Relaxed crystal structures

MnCr7N16 (P-6m2), relaxed in r2SCAN:
{"group": "P-6m2", "cell": {"a": 5.454, "c": 7.299}, "sites": [["Mn", "1a", 0, 0, 0], ["Cr", "3j", 0.4996, 0.5004, 0], ["Cr", "3k", 0.1667, 0.8333, 0.5], ["Cr", "1f", "2/3", "1/3", 0.5], ["N", "6n", 0.8329, 0.1671, 0.1584], ["N", "6n", 0.8339, 0.1661, 0.3404], ["N", "2h", "1/3", "2/3", 0.1587], ["N", "2h", "1/3", "2/3", 0.3414]]}

GdCr7N16 (P-6m2), relaxed in r2SCANh:
{"group": "P-6m2", "cell": {"a": 5.916, "c": 7.38}, "sites": [["Gd", "1a", 0, 0, 0], ["Cr", "3j", 0.5015, 0.4985, 0], ["Cr", "3k", 0.166, 0.834, 0.5], ["Cr", "1f", "2/3", "1/3", 0.5], ["N", "6n", 0.8154, 0.1846, 0.1673], ["N", "6n", 0.8264, 0.1736, 0.3414], ["N", "2h", "1/3", "2/3", 0.1621], ["N", "2h", "1/3", "2/3", 0.3387]]}

FeCr7N16 (P-6m2), relaxed in r2SCAN:
{"group": "P-6m2", "cell": {"a": 5.461, "c": 7.289}, "sites": [["Fe", "1a", 0, 0, 0], ["Cr", "3j", 0.4989, 0.5011, 0], ["Cr", "3k", 0.1669, 0.8331, 0.5], ["Cr", "1f", "2/3", "1/3", 0.5], ["N", "6n", 0.8321, 0.1679, 0.1583], ["N", "6n", 0.8343, 0.1657, 0.3399], ["N", "2h", "1/3", "2/3", 0.1585], ["N", "2h", "1/3", "2/3", 0.3415]]}

FeCr7N16 (P-6m2), relaxed in r2SCANh:
{"group": "P-6m2", "cell": {"a": 5.454, "c": 7.251}, "sites": [["Fe", "1a", 0, 0, 0], ["Cr", "3j", 0.4994, 0.5006, 0], ["Cr", "3k", 0.1665, 0.8335, 0.5], ["Cr", "1f", "2/3", "1/3", 0.5], ["N", "6n", 0.8317, 0.1683, 0.1576], ["N", "6n", 0.835, 0.165, 0.3403], ["N", "2h", "1/3", "2/3", 0.1577], ["N", "2h", "1/3", "2/3", 0.3425]]}
